Relaxed surfaces of AlGaNi2 (Fm-3m)

Miller indices refer to the conventional cell with roughly a = 5.7 Å. A slab's termination, or an adsorbate's site, needn't be the most stable one. Unless it was free, the lattice is the bulk crystal's, which may come from another functional.

A (110) slab (4 Al, 4 Ga and 8 Ni atoms), relaxed in RPBE:
16
Lattice="4.1416 0 0 0 5.8571 0 0 0 20.1924" pbc="T T F"
Ga 0 2.929 6.815
Al 0 0 6.942
Ni 2.071 1.48 7.079
Ni 2.071 4.377 7.079
Ga 2.071 0 9.032
Al 2.071 2.929 9.042
Ni 0 1.474 9.107
Ni 0 4.383 9.107
Ni 2.071 1.454 11.085
Ni 2.071 4.403 11.085
Al 0 0 11.15
Ga 0 2.929 11.161
Ni 0 1.448 13.113
Ni 0 4.409 13.113
Al 2.071 2.929 13.25
Ga 2.071 0 13.378

A (110) slab with H added as an adsorbate (8 Al, 8 Ga, 1 H and 16 Ni atoms), relaxed in RPBE with the first 16 atoms held:
33
Lattice="4.1416 5.8571 0 -4.1416 5.8571 0 0 0 20.1924" pbc="T T F"
Ga 0 2.929 5.565
Ga 0 8.786 5.565
Al 0 0 5.692
Al 0 5.857 5.692
Ni -2.071 4.377 5.829
Ni 2.071 4.377 5.829
Ni -2.071 7.337 5.829
Ni 2.071 7.337 5.829
Al -2.071 2.929 7.792
Al 2.071 2.929 7.792
Ga -2.071 5.857 7.782
Ga 2.071 5.857 7.782
Ni 0 1.474 7.857
Ni 0 4.383 7.857
Ni 0 7.331 7.857
Ni 0 10.24 7.857
Ga 0.008 2.929 9.909
Ni -2.065 4.395 9.851
Ni 2.076 4.401 9.853
Al 0.005 5.878 9.918
Ni -2.065 7.313 9.853
Ni 2.076 7.319 9.851
Ga 0.002 8.786 9.876
Al 0.005 11.694 9.918
Ni -0.003 1.408 11.875
Ni -0.003 4.45 11.875
Ni -0.007 7.4 11.92
Ni -0.007 10.172 11.92
Al -1.993 2.929 11.978
Al 1.996 2.929 11.979
Ga -2.07 5.862 12.134
Ga 2.072 5.852 12.134
H 0.356 8.786 12.863

A (110) slab with CH3 added as an adsorbate (8 Al, 1 C, 8 Ga, 3 H and 16 Ni atoms), relaxed in RPBE with the first 16 atoms held:
36
Lattice="4.1416 5.8571 0 -4.1416 5.8571 0 0 0 20.1924" pbc="T T F"
Ga 0 2.929 5.565
Ga 0 8.786 5.565
Al 0 0 5.692
Al 0 5.857 5.692
Ni -2.071 4.377 5.829
Ni 2.071 4.377 5.829
Ni -2.071 7.337 5.829
Ni 2.071 7.337 5.829
Al -2.071 2.929 7.792
Al 2.071 2.929 7.792
Ga -2.071 5.857 7.782
Ga 2.071 5.857 7.782
Ni 0 1.474 7.857
Ni 0 4.383 7.857
Ni 0 7.331 7.857
Ni 0 10.24 7.857
Ni -2.071 4.417 9.79
Ni 2.071 7.297 9.79
Ga -0.011 2.929 9.914
Ni 2.069 4.347 9.945
Al -0.001 5.858 9.858
Al 4.141 5.857 9.858
Ni -2.072 7.368 9.946
Ga 0.009 8.786 9.912
Ni -0.016 1.413 11.815
Ni -0.016 4.444 11.815
Ni 0.009 7.272 11.814
Ni 0.009 10.299 11.814
Al 2.068 8.786 11.949
Ga -2.076 5.828 12.075
Ga 2.066 5.885 12.075
Al 2.064 2.929 12.387
C -2.049 8.779 14.42
H 1.07 2.871 14.818
H 2.574 3.837 14.794
H -1.48 7.913 14.787

A (110) slab (8 Al, 8 Ga and 16 Ni atoms), relaxed in RPBE with the first 16 atoms held:
32
Lattice="4.1416 5.8571 0 -4.1416 5.8571 0 0 0 20.1924" pbc="T T F"
Ga 0 2.929 5.565
Ga 0 8.786 5.565
Al 0 0 5.692
Al 0 5.857 5.692
Ni -2.071 4.377 5.829
Ni 2.071 4.377 5.829
Ni -2.071 7.337 5.829
Ni 2.071 7.337 5.829
Al -2.071 2.929 7.792
Al 2.071 2.929 7.792
Ga -2.071 5.857 7.782
Ga 2.071 5.857 7.782
Ni 0 1.474 7.857
Ni 0 4.383 7.857
Ni 0 7.331 7.857
Ni 0 10.24 7.857
Ni -2.071 4.405 9.836
Ni 2.07 4.405 9.836
Ni -2.071 7.309 9.836
Ni 2.07 7.309 9.836
Al 0 0 9.902
Ga -0.001 2.929 9.916
Al 0 5.857 9.902
Ga 0 8.786 9.916
Ni -0.001 1.445 11.87
Ni -0.001 4.412 11.87
Ni -0.001 7.302 11.87
Ni -0.001 10.269 11.87
Al -2.071 2.929 12.003
Al 2.07 2.929 12.004
Ga -2.072 5.857 12.14
Ga 2.07 5.857 12.14
